Relaxed structures from a DFT study of these cases:
- the reaction C5H14NSi* + H2O → SiMe3(NMe2) + OH* at a full inhibitor layer of (dimethylamino)trimethylsilane (bound by SiMe3(NMe2) → SiC5H14N* + ½ H2; 1.9 per nm²) on bare Ru(0001)
- H2O adsorbed on a full inhibitor layer of (dimethylamino)trimethylsilane (bound by SiMe3(NMe2) → SiC5H14N* + ½ H2; 1.9 per nm²) on bare Ru(0001)

They can include metastable forms and reference structures, such as a clean host or a free molecule. Learned potentials proposed many of the starting structures, and made any amorphous part.

A slab (C15H44N3ORu100Si3), relaxed in r2SCAN+rVV10 with the first 50 atoms held:
166
Lattice="13.485 0 0 -6.7425 11.6784 0 0 0 27.5" pbc="T T F"
Ru 0 1.557 6
Ru 2.697 1.557 6
Ru 5.394 1.557 6
Ru 8.091 1.557 6
Ru 10.788 1.557 6
Ru -1.349 3.893 6
Ru 1.348 3.893 6
Ru 4.045 3.893 6
Ru 6.742 3.893 6
Ru 9.439 3.893 6
Ru -2.697 6.229 6
Ru 0 6.229 6
Ru 2.697 6.229 6
Ru 5.394 6.229 6
Ru 8.091 6.229 6
Ru -4.046 8.564 6
Ru -1.349 8.564 6
Ru 1.348 8.564 6
Ru 4.045 8.564 6
Ru 6.742 8.564 6
Ru -5.394 10.9 6
Ru -2.697 10.9 6
Ru 0 10.9 6
Ru 2.697 10.9 6
Ru 5.394 10.9 6
Ru 1.348 0.779 8.126
Ru 4.045 0.779 8.126
Ru 6.742 0.779 8.126
Ru 9.439 0.779 8.126
Ru 12.136 0.779 8.126
Ru 0 3.114 8.126
Ru 2.697 3.114 8.126
Ru 5.394 3.114 8.126
Ru 8.091 3.114 8.126
Ru 10.788 3.114 8.126
Ru -1.349 5.45 8.126
Ru 1.348 5.45 8.126
Ru 4.045 5.45 8.126
Ru 6.742 5.45 8.126
Ru 9.439 5.45 8.126
Ru -2.697 7.786 8.126
Ru 0 7.786 8.126
Ru 2.697 7.786 8.126
Ru 5.394 7.786 8.126
Ru 8.091 7.786 8.126
Ru -4.046 10.121 8.126
Ru -1.349 10.121 8.126
Ru 1.348 10.121 8.126
Ru 4.045 10.121 8.126
Ru 6.742 10.121 8.126
Ru 0.006 1.57 10.247
Ru 2.698 1.563 10.233
Ru 10.777 1.561 10.248
Ru 4.047 3.897 10.244
Ru 0.001 6.22 10.249
Ru -4.062 8.558 10.244
Ru 4.04 8.566 10.249
Ru 6.737 8.557 10.243
Ru 0.009 10.892 10.248
Ru 5.381 10.894 10.248
Ru 5.399 1.561 10.258
Ru 8.087 1.559 10.262
Ru -1.335 3.886 10.262
Ru 1.343 3.885 10.259
Ru 6.739 3.905 10.256
Ru 9.443 3.893 10.252
Ru -2.695 6.221 10.251
Ru 2.697 6.225 10.259
Ru 5.399 6.225 10.261
Ru 8.08 6.228 10.25
Ru -1.341 8.563 10.256
Ru 1.345 8.568 10.258
Ru -5.386 10.907 10.256
Ru -2.685 10.895 10.257
Ru 2.692 10.893 10.252
Ru 1.311 0.758 12.33
Ru 4.03 0.804 12.291
Ru 6.725 0.814 12.285
Ru 9.445 0.801 12.292
Ru 12.126 0.751 12.296
Ru 2.731 3.115 12.29
Ru 5.377 3.087 12.298
Ru 8.093 3.092 12.298
Ru 10.761 3.124 12.295
Ru 4.017 5.45 12.297
Ru 9.479 5.426 12.276
Ru -1.362 5.456 12.288
Ru 1.368 5.454 12.293
Ru 0.004 7.744 12.311
Ru -2.693 7.768 12.282
Ru 2.713 7.755 12.287
Ru 5.37 7.797 12.298
Ru 8.126 7.794 12.329
Ru -4.022 10.126 12.288
Ru -1.361 10.138 12.336
Ru 4.039 10.1 12.281
Ru 6.74 10.131 12.293
Ru 0.013 3.137 12.414
Ru 6.753 5.454 12.399
Ru 1.36 10.127 12.395
C 0.041 0.189 14.012
H 12.388 0.418 14.144
C 8.652 7.911 14.399
C -1.65 10.273 14.45
H 6.851 10.833 14.43
H 0.284 7.282 14.509
H 9.293 0.327 14.622
H 5.082 8.084 14.592
H 7.662 3.494 14.658
N 6.85 5.456 14.694
H -3.865 7.445 14.653
N 1.404 10.223 14.68
H 5.699 1.847 14.832
N 0.043 3.054 14.754
H -4.785 8.954 14.754
H -2.505 9.66 14.776
H 3.472 9.848 14.829
H -1.854 11.303 14.763
H 7.54 0.574 14.856
H 3.032 1.903 14.91
H 11.454 2.59 14.888
H 1.946 3.983 14.949
H 5.308 4.029 14.91
H -1.643 4.316 14.867
H 8.861 4.793 14.87
H 0.565 5.085 14.949
H 4.752 5.712 14.882
H 2.468 8.388 14.853
C 7.852 4.465 15.142
C 1.642 11.614 15.113
C 5.538 5.043 15.242
C 2.53 9.424 15.2
Si 0.619 1.414 15.29
C -1.323 3.342 15.252
C 0.922 4.112 15.3
Si 7.297 7.095 15.353
C -0.11 7.768 15.42
Si -0.186 9.632 15.364
C 5.729 8.102 15.485
H -1.114 7.364 15.579
C 2.438 1.433 15.7
H 5.979 9.151 15.667
H 2.774 0.394 15.789
O 5.744 1.791 15.808
H 4.825 1.647 16.059
H 7.795 4.307 16.226
H 0.531 7.43 16.24
H 1.799 11.668 16.199
H -1.349 3.365 16.349
H 5.551 5.043 16.342
H 5.12 7.751 16.324
H 2.556 9.442 16.3
H 0.903 4.111 16.401
H 2.611 1.94 16.656
H 12.164 0.854 16.787
C -0.244 0.991 16.906
C 7.861 6.831 17.132
H 8.84 6.352 17.194
C -0.244 10.213 17.151
H -0.375 11.295 17.213
H 0.169 0.047 17.276
H 7.949 7.814 17.603
H -1.109 9.745 17.63
H -0.081 1.741 17.686
H 7.158 6.248 17.733
H 0.638 9.933 17.735

A slab (C15H44N3ORu100Si3), relaxed in r2SCAN+rVV10 with the first 50 atoms held:
166
Lattice="13.485 0 0 -6.7425 11.6784 0 0 0 27.5" pbc="T T F"
Ru 0 1.557 6
Ru 2.697 1.557 6
Ru 5.394 1.557 6
Ru 8.091 1.557 6
Ru 10.788 1.557 6
Ru -1.349 3.893 6
Ru 1.348 3.893 6
Ru 4.045 3.893 6
Ru 6.742 3.893 6
Ru 9.439 3.893 6
Ru -2.697 6.229 6
Ru 0 6.229 6
Ru 2.697 6.229 6
Ru 5.394 6.229 6
Ru 8.091 6.229 6
Ru -4.046 8.564 6
Ru -1.349 8.564 6
Ru 1.348 8.564 6
Ru 4.045 8.564 6
Ru 6.742 8.564 6
Ru -5.394 10.9 6
Ru -2.697 10.9 6
Ru 0 10.9 6
Ru 2.697 10.9 6
Ru 5.394 10.9 6
Ru 1.348 0.779 8.126
Ru 4.045 0.779 8.126
Ru 6.742 0.779 8.126
Ru 9.439 0.779 8.126
Ru 12.136 0.779 8.126
Ru 0 3.114 8.126
Ru 2.697 3.114 8.126
Ru 5.394 3.114 8.126
Ru 8.091 3.114 8.126
Ru 10.788 3.114 8.126
Ru -1.349 5.45 8.126
Ru 1.348 5.45 8.126
Ru 4.045 5.45 8.126
Ru 6.742 5.45 8.126
Ru 9.439 5.45 8.126
Ru -2.697 7.786 8.126
Ru 0 7.786 8.126
Ru 2.697 7.786 8.126
Ru 5.394 7.786 8.126
Ru 8.091 7.786 8.126
Ru -4.046 10.121 8.126
Ru -1.349 10.121 8.126
Ru 1.348 10.121 8.126
Ru 4.045 10.121 8.126
Ru 6.742 10.121 8.126
Ru 2.696 1.562 10.24
Ru 5.398 1.567 10.245
Ru 4.045 3.893 10.249
Ru -2.687 6.222 10.246
Ru 0 6.229 10.249
Ru -1.343 8.564 10.242
Ru 4.043 8.566 10.248
Ru 6.735 8.561 10.236
Ru 5.385 10.897 10.247
Ru 0.011 1.571 10.254
Ru 8.095 1.559 10.252
Ru 10.785 1.559 10.256
Ru -1.34 3.888 10.252
Ru 1.346 3.886 10.259
Ru 6.741 3.901 10.254
Ru 9.439 3.888 10.251
Ru 2.698 6.226 10.258
Ru 5.4 6.229 10.258
Ru 8.075 6.229 10.252
Ru -4.059 8.563 10.25
Ru 1.342 8.569 10.26
Ru -5.389 10.913 10.253
Ru -2.691 10.886 10.26
Ru 0.006 10.884 10.254
Ru 2.688 10.896 10.252
Ru 1.3 0.776 12.343
Ru 4.037 0.794 12.287
Ru 6.729 0.791 12.301
Ru 9.448 0.805 12.293
Ru 12.138 0.756 12.301
Ru 2.721 3.117 12.296
Ru 5.36 3.121 12.284
Ru 8.109 3.093 12.293
Ru 10.761 3.108 12.292
Ru 4.026 5.439 12.294
Ru -1.32 5.472 12.283
Ru 1.356 5.474 12.293
Ru 9.466 5.457 12.296
Ru 8.122 7.738 12.323
Ru -2.69 7.784 12.293
Ru -0.007 7.764 12.297
Ru 2.716 7.767 12.291
Ru 5.375 7.803 12.291
Ru -4.059 10.111 12.315
Ru 4.057 10.091 12.28
Ru 6.738 10.104 12.283
Ru 0 3.159 12.41
Ru 6.707 5.434 12.41
Ru 1.393 10.092 12.412
Ru -1.324 10.168 12.35
C 9.177 6.937 14.045
C 0.091 0.313 14.087
C -1.077 11.464 14.093
H 12.431 0.507 14.173
H 6.45 0.647 14.171
H 9.55 5.844 14.172
H 4.786 0.291 14.546
H -3.461 7.514 14.478
H 6.909 10.974 14.521
H -3.053 10.018 14.581
O -4.013 10.172 14.648
H -4.108 11.139 14.568
N 6.738 5.43 14.746
N -0.05 3.188 14.756
H 6.627 3.326 14.829
H -1.813 4.345 14.788
N 1.457 10.108 14.759
H 3.351 11.033 14.795
H 8.736 0.489 14.861
H 11.39 2.598 14.851
H 8.277 3.963 14.858
H 4.76 4.727 14.949
H 0.33 5.255 14.909
H 6.059 8.601 14.887
H 3.042 8.727 14.906
H 3.036 2.116 14.991
H 1.781 4.247 14.959
H 4.907 6.489 14.954
H -1.007 7.992 14.967
H 1.434 7.992 14.953
C -1.443 3.403 15.209
C 7.259 4.13 15.224
C 2.352 11.195 15.216
Si 0.592 1.596 15.343
C 0.745 4.315 15.292
C 5.372 5.565 15.301
Si 7.789 6.814 15.287
C 2.022 8.847 15.29
Si -0.238 10.361 15.345
C 6.758 8.317 15.678
C 2.397 1.767 15.808
C -1.019 8.719 15.785
H 7.45 9.151 15.822
H -2.062 8.872 16.083
H 2.777 0.798 16.153
H -1.501 3.456 16.304
H 7.254 4.079 16.321
H 2.427 11.213 16.312
H 0.707 4.337 16.392
H 5.392 5.55 16.402
H 2.06 8.863 16.39
H 6.206 8.164 16.611
H 2.494 2.453 16.654
H -0.507 8.292 16.653
H 12.151 0.986 16.839
H 9.275 5.51 16.845
H 6.954 0.638 16.861
C 8.567 6.338 16.935
C -0.266 1.176 16.965
C -0.17 11.3 16.976
H 9.122 7.204 17.31
H 0.184 0.261 17.363
H -1.188 11.375 17.372
H -0.146 1.953 17.726
H 7.827 6.074 17.696
H 0.433 10.792 17.734

A slab (C15H42N3Ru100Si3), relaxed in r2SCAN+rVV10 with the first 50 atoms held:
163
Lattice="13.485 0 0 -6.7425 11.6784 0 0 0 27.5" pbc="T T F"
Ru 0 1.557 6
Ru 2.697 1.557 6
Ru 5.394 1.557 6
Ru 8.091 1.557 6
Ru 10.788 1.557 6
Ru -1.349 3.893 6
Ru 1.348 3.893 6
Ru 4.045 3.893 6
Ru 6.742 3.893 6
Ru 9.439 3.893 6
Ru -2.697 6.229 6
Ru 0 6.229 6
Ru 2.697 6.229 6
Ru 5.394 6.229 6
Ru 8.091 6.229 6
Ru -4.046 8.564 6
Ru -1.349 8.564 6
Ru 1.348 8.564 6
Ru 4.045 8.564 6
Ru 6.742 8.564 6
Ru -5.394 10.9 6
Ru -2.697 10.9 6
Ru 0 10.9 6
Ru 2.697 10.9 6
Ru 5.394 10.9 6
Ru 1.348 0.779 8.126
Ru 4.045 0.779 8.126
Ru 6.742 0.779 8.126
Ru 9.439 0.779 8.126
Ru 12.136 0.779 8.126
Ru 0 3.114 8.126
Ru 2.697 3.114 8.126
Ru 5.394 3.114 8.126
Ru 8.091 3.114 8.126
Ru 10.788 3.114 8.126
Ru -1.349 5.45 8.126
Ru 1.348 5.45 8.126
Ru 4.045 5.45 8.126
Ru 6.742 5.45 8.126
Ru 9.439 5.45 8.126
Ru -2.697 7.786 8.126
Ru 0 7.786 8.126
Ru 2.697 7.786 8.126
Ru 5.394 7.786 8.126
Ru 8.091 7.786 8.126
Ru -4.046 10.121 8.126
Ru -1.349 10.121 8.126
Ru 1.348 10.121 8.126
Ru 4.045 10.121 8.126
Ru 6.742 10.121 8.126
Ru 2.694 1.566 10.24
Ru 5.397 1.57 10.245
Ru 8.096 1.559 10.249
Ru 4.047 3.892 10.249
Ru 9.44 3.888 10.248
Ru -2.687 6.22 10.245
Ru -0.001 6.228 10.25
Ru -1.338 8.561 10.24
Ru 4.044 8.567 10.249
Ru 6.735 8.559 10.241
Ru 5.383 10.895 10.245
Ru 0.008 1.568 10.251
Ru 10.783 1.56 10.25
Ru -1.338 3.887 10.256
Ru 1.347 3.885 10.261
Ru 6.742 3.904 10.256
Ru 2.697 6.227 10.256
Ru 5.402 6.231 10.261
Ru 8.078 6.23 10.251
Ru -4.058 8.571 10.253
Ru 1.342 8.569 10.261
Ru -5.382 10.908 10.253
Ru -2.697 10.885 10.253
Ru 0.006 10.887 10.252
Ru 2.687 10.894 10.256
Ru 12.128 0.749 12.296
Ru 1.305 0.756 12.339
Ru 4.038 0.771 12.298
Ru 6.724 0.801 12.297
Ru 9.447 0.806 12.294
Ru 2.722 3.12 12.294
Ru 5.363 3.131 12.287
Ru 8.112 3.093 12.293
Ru 10.761 3.107 12.292
Ru 4.027 5.442 12.294
Ru -1.315 5.465 12.288
Ru 1.355 5.472 12.293
Ru 9.471 5.454 12.296
Ru -2.695 7.797 12.3
Ru -0.005 7.76 12.294
Ru 2.715 7.768 12.292
Ru 5.373 7.805 12.293
Ru 8.138 7.758 12.339
Ru -4.045 10.12 12.3
Ru 4.047 10.088 12.287
Ru 6.756 10.113 12.301
Ru -1.347 10.171 12.339
Ru 0.011 3.146 12.412
Ru 6.709 5.444 12.41
Ru 1.376 10.092 12.412
C 0.034 0.232 14.032
C 9.223 6.914 14.033
C -1.159 11.532 14.033
H 12.382 0.466 14.152
H 6.354 0.721 14.154
H 9.59 5.812 14.153
H 4.665 0.311 14.463
H -3.407 7.481 14.463
H 6.84 10.886 14.461
N 0.042 3.11 14.753
H 6.455 3.396 14.846
H -1.634 4.384 14.85
N 6.725 5.484 14.751
N 1.33 10.086 14.752
H 8.717 0.432 14.882
H 11.45 2.66 14.883
H 8.149 3.908 14.879
H 1.949 4.029 14.942
H 4.696 4.934 14.936
H 0.575 5.142 14.944
H 4.978 6.68 14.942
H 1.176 7.975 14.942
H 2.825 8.611 14.944
H 3.269 10.905 14.853
H 3.053 1.958 14.98
H -1.171 8.049 14.976
H 6.223 8.669 14.979
C -1.322 3.41 15.243
C 7.145 4.152 15.24
C 2.269 11.12 15.244
Si 0.611 1.468 15.299
C 0.927 4.164 15.296
C 5.368 5.724 15.293
Si 7.864 6.795 15.299
C 1.802 8.793 15.296
Si -0.377 10.411 15.297
C 2.424 1.478 15.734
C 6.951 8.362 15.734
C -1.274 8.834 15.73
H 2.746 0.433 15.807
H -2.34 9.077 15.802
H 7.697 9.161 15.809
H -1.352 3.444 16.341
H 7.13 4.107 16.337
H 2.311 11.129 16.341
H 0.912 4.161 16.397
H 5.377 5.709 16.394
H 1.806 8.808 16.397
H 2.59 1.953 16.705
H 6.455 8.269 16.704
H -0.946 8.454 16.702
H 6.887 0.689 16.793
H 12.137 0.948 16.791
H 9.292 5.355 16.788
C -0.269 1.064 16.914
C 8.653 6.232 16.913
C -0.291 11.373 16.914
H 0.122 0.111 17.284
H 9.284 7.046 17.284
H -1.313 11.506 17.283
H -0.093 1.812 17.692
H 7.918 6.011 17.692
H 0.269 10.846 17.692

A slab (C15H42N3Ru100Si3), relaxed in r2SCAN+rVV10 with the first 50 atoms held:
163
Lattice="13.485 0 0 -6.7425 11.6784 0 0 0 27.5" pbc="T T F"
Ru 0 1.557 6
Ru 2.697 1.557 6
Ru 5.394 1.557 6
Ru 8.091 1.557 6
Ru 10.788 1.557 6
Ru -1.349 3.893 6
Ru 1.348 3.893 6
Ru 4.045 3.893 6
Ru 6.742 3.893 6
Ru 9.439 3.893 6
Ru -2.697 6.229 6
Ru 0 6.229 6
Ru 2.697 6.229 6
Ru 5.394 6.229 6
Ru 8.091 6.229 6
Ru -4.046 8.564 6
Ru -1.349 8.564 6
Ru 1.348 8.564 6
Ru 4.045 8.564 6
Ru 6.742 8.564 6
Ru -5.394 10.9 6
Ru -2.697 10.9 6
Ru 0 10.9 6
Ru 2.697 10.9 6
Ru 5.394 10.9 6
Ru 1.348 0.779 8.126
Ru 4.045 0.779 8.126
Ru 6.742 0.779 8.126
Ru 9.439 0.779 8.126
Ru 12.136 0.779 8.126
Ru 0 3.114 8.126
Ru 2.697 3.114 8.126
Ru 5.394 3.114 8.126
Ru 8.091 3.114 8.126
Ru 10.788 3.114 8.126
Ru -1.349 5.45 8.126
Ru 1.348 5.45 8.126
Ru 4.045 5.45 8.126
Ru 6.742 5.45 8.126
Ru 9.439 5.45 8.126
Ru -2.697 7.786 8.126
Ru 0 7.786 8.126
Ru 2.697 7.786 8.126
Ru 5.394 7.786 8.126
Ru 8.091 7.786 8.126
Ru -4.046 10.121 8.126
Ru -1.349 10.121 8.126
Ru 1.348 10.121 8.126
Ru 4.045 10.121 8.126
Ru 6.742 10.121 8.126
Ru 2.694 1.565 10.239
Ru 5.398 1.569 10.245
Ru 8.095 1.559 10.249
Ru 4.046 3.892 10.249
Ru 9.44 3.889 10.249
Ru -2.688 6.22 10.246
Ru -0.001 6.228 10.25
Ru -1.339 8.561 10.239
Ru 4.045 8.567 10.249
Ru 6.734 8.559 10.241
Ru 5.383 10.896 10.246
Ru 0.008 1.568 10.252
Ru 10.783 1.56 10.251
Ru -1.339 3.888 10.254
Ru 1.347 3.885 10.261
Ru 6.741 3.903 10.255
Ru 2.697 6.227 10.257
Ru 5.402 6.232 10.26
Ru 8.078 6.23 10.252
Ru -4.058 8.571 10.253
Ru 1.342 8.569 10.261
Ru -5.382 10.909 10.253
Ru -2.696 10.884 10.253
Ru 0.007 10.887 10.252
Ru 2.688 10.894 10.255
Ru 12.13 0.75 12.298
Ru 1.307 0.757 12.34
Ru 4.037 0.77 12.297
Ru 6.725 0.799 12.298
Ru 9.447 0.806 12.293
Ru 2.721 3.119 12.293
Ru 5.361 3.129 12.286
Ru 8.112 3.092 12.293
Ru 10.76 3.108 12.293
Ru 4.026 5.441 12.294
Ru -1.316 5.468 12.287
Ru 1.356 5.473 12.293
Ru 9.469 5.455 12.298
Ru -2.695 7.798 12.3
Ru -0.006 7.76 12.294
Ru 2.716 7.768 12.292
Ru 5.373 7.805 12.293
Ru 8.136 7.759 12.34
Ru -4.046 10.121 12.299
Ru 4.05 10.088 12.286
Ru 6.757 10.111 12.3
Ru -1.348 10.169 12.34
Ru 0.006 3.15 12.41
Ru 6.708 5.44 12.41
Ru 1.381 10.093 12.412
C 0.047 0.25 14.041
C 9.204 6.917 14.042
C -1.153 11.513 14.041
H 12.395 0.479 14.158
H 6.356 0.704 14.16
H 9.573 5.818 14.159
H 4.672 0.286 14.476
H -3.43 7.485 14.477
H 6.857 10.908 14.476
N 0.012 3.126 14.749
N 6.722 5.459 14.749
N 1.355 10.1 14.749
H 6.505 3.364 14.835
H -1.702 4.35 14.835
H 3.275 10.967 14.84
H 8.693 0.463 14.872
H 3.055 2.032 14.936
H 11.433 2.615 14.867
H 8.186 3.918 14.872
H 4.708 4.858 14.928
H 0.482 5.174 14.935
H 4.947 6.61 14.949
H -1.119 8.015 14.941
H 6.165 8.643 14.94
H 2.888 8.662 14.932
H 1.888 4.103 14.952
H 1.254 7.987 14.953
C -1.364 3.386 15.23
C 7.175 4.135 15.232
C 2.271 11.158 15.234
Si 0.622 1.502 15.295
C 0.859 4.21 15.297
C 5.36 5.661 15.293
Si 7.831 6.793 15.295
C 1.865 8.822 15.296
Si -0.357 10.387 15.295
C 2.44 1.567 15.711
C 6.877 8.34 15.713
C -1.214 8.783 15.713
H 2.785 0.533 15.822
H -2.281 9.007 15.82
H 7.606 9.152 15.819
H -1.402 3.42 16.327
H 7.161 4.087 16.329
H 2.316 11.171 16.331
H 0.833 4.213 16.397
H 5.367 5.635 16.393
H 1.883 8.844 16.396
H 2.603 2.082 16.663
H 6.354 8.229 16.668
H -0.854 8.387 16.668
H 6.861 0.658 16.812
H 12.182 0.93 16.809
H 9.276 5.398 16.809
C -0.228 1.084 16.923
C 8.614 6.259 16.923
C -0.29 11.33 16.923
H 0.199 0.149 17.299
H 9.219 7.09 17.299
H -1.313 11.432 17.3
H -0.072 1.844 17.694
H 7.875 6.022 17.693
H 0.287 10.81 17.693

A slab (C10H29N2ORu100Si2), relaxed in r2SCAN+rVV10 with the first 50 atoms held:
144
Lattice="13.485 0 0 -6.7425 11.6784 0 0 0 27.5" pbc="T T F"
Ru 0 1.557 6
Ru 2.697 1.557 6
Ru 5.394 1.557 6
Ru 8.091 1.557 6
Ru 10.788 1.557 6
Ru -1.349 3.893 6
Ru 1.348 3.893 6
Ru 4.045 3.893 6
Ru 6.742 3.893 6
Ru 9.439 3.893 6
Ru -2.697 6.229 6
Ru 0 6.229 6
Ru 2.697 6.229 6
Ru 5.394 6.229 6
Ru 8.091 6.229 6
Ru -4.046 8.564 6
Ru -1.349 8.564 6
Ru 1.348 8.564 6
Ru 4.045 8.564 6
Ru 6.742 8.564 6
Ru -5.394 10.9 6
Ru -2.697 10.9 6
Ru 0 10.9 6
Ru 2.697 10.9 6
Ru 5.394 10.9 6
Ru 1.348 0.779 8.126
Ru 4.045 0.779 8.126
Ru 6.742 0.779 8.126
Ru 9.439 0.779 8.126
Ru 12.136 0.779 8.126
Ru 0 3.114 8.126
Ru 2.697 3.114 8.126
Ru 5.394 3.114 8.126
Ru 8.091 3.114 8.126
Ru 10.788 3.114 8.126
Ru -1.349 5.45 8.126
Ru 1.348 5.45 8.126
Ru 4.045 5.45 8.126
Ru 6.742 5.45 8.126
Ru 9.439 5.45 8.126
Ru -2.697 7.786 8.126
Ru 0 7.786 8.126
Ru 2.697 7.786 8.126
Ru 5.394 7.786 8.126
Ru 8.091 7.786 8.126
Ru -4.046 10.121 8.126
Ru -1.349 10.121 8.126
Ru 1.348 10.121 8.126
Ru 4.045 10.121 8.126
Ru 6.742 10.121 8.126
Ru 0.005 1.574 10.249
Ru 2.701 1.563 10.219
Ru 10.782 1.561 10.247
Ru 9.44 3.882 10.248
Ru -2.684 6.224 10.249
Ru 0 6.227 10.248
Ru 6.733 8.561 10.238
Ru -5.379 10.902 10.25
Ru 2.696 10.9 10.246
Ru 5.382 10.895 10.247
Ru 5.397 1.557 10.259
Ru 8.09 1.553 10.259
Ru -1.341 3.889 10.254
Ru 1.346 3.886 10.262
Ru 4.046 3.893 10.251
Ru 6.741 3.901 10.26
Ru 2.697 6.226 10.259
Ru 5.399 6.23 10.263
Ru 8.075 6.226 10.25
Ru -4.058 8.574 10.258
Ru -1.343 8.565 10.253
Ru 1.347 8.562 10.252
Ru 4.043 8.563 10.256
Ru -2.707 10.893 10.259
Ru 0.001 10.898 10.253
Ru 12.132 0.748 12.298
Ru 1.292 0.78 12.301
Ru 4.076 0.786 12.291
Ru 6.74 0.773 12.301
Ru 9.427 0.778 12.304
Ru 2.723 3.109 12.293
Ru 5.374 3.089 12.291
Ru 8.102 3.076 12.297
Ru 10.763 3.107 12.293
Ru 4.028 5.444 12.297
Ru -1.32 5.463 12.287
Ru 1.358 5.468 12.297
Ru 9.471 5.451 12.292
Ru 8.121 7.727 12.317
Ru -2.691 7.775 12.304
Ru 0.013 7.785 12.309
Ru 2.697 7.785 12.304
Ru 5.374 7.804 12.294
Ru -1.307 10.128 12.295
Ru 1.356 10.119 12.308
Ru 4.021 10.093 12.301
Ru 6.739 10.128 12.291
Ru 0.002 3.145 12.414
Ru 6.71 5.447 12.41
Ru -4.022 10.131 12.369
C 0.093 0.232 14.019
C 9.215 6.933 14.021
H 12.457 0.439 14.196
H 9.592 5.846 14.17
H -3.435 7.541 14.442
O -4.002 10.207 14.366
H 6.973 10.894 14.446
H 3.099 2.313 14.742
N -0.009 3.086 14.722
N 6.747 5.465 14.72
H -3.083 10.125 14.653
H 6.582 3.359 14.824
H 8.249 3.958 14.843
H -1.835 4.138 14.842
H 11.47 2.375 14.859
H 1.766 4.238 14.931
H 4.747 4.821 14.918
H 4.948 6.581 14.944
H 6.121 8.642 14.892
H 0.261 5.165 14.985
Si 0.75 1.503 15.23
C -1.4 3.205 15.219
C 7.234 4.152 15.206
C 0.739 4.23 15.295
C 5.384 5.639 15.276
Si 7.829 6.83 15.274
H 3.022 0.708 15.454
C 2.581 1.709 15.495
C 6.864 8.373 15.648
H 7.601 9.182 15.689
H -1.425 3.222 16.316
H 7.231 4.11 16.303
H 0.739 4.185 16.394
H 5.402 5.61 16.375
H 2.773 2.141 16.482
H 6.37 8.294 16.621
H 9.279 5.471 16.82
H 12.485 0.797 16.896
C 0.063 1.044 16.917
C 8.598 6.319 16.911
H 0.6 0.154 17.259
H 9.175 7.167 17.289
H 0.223 1.825 17.665
H 7.848 6.075 17.669
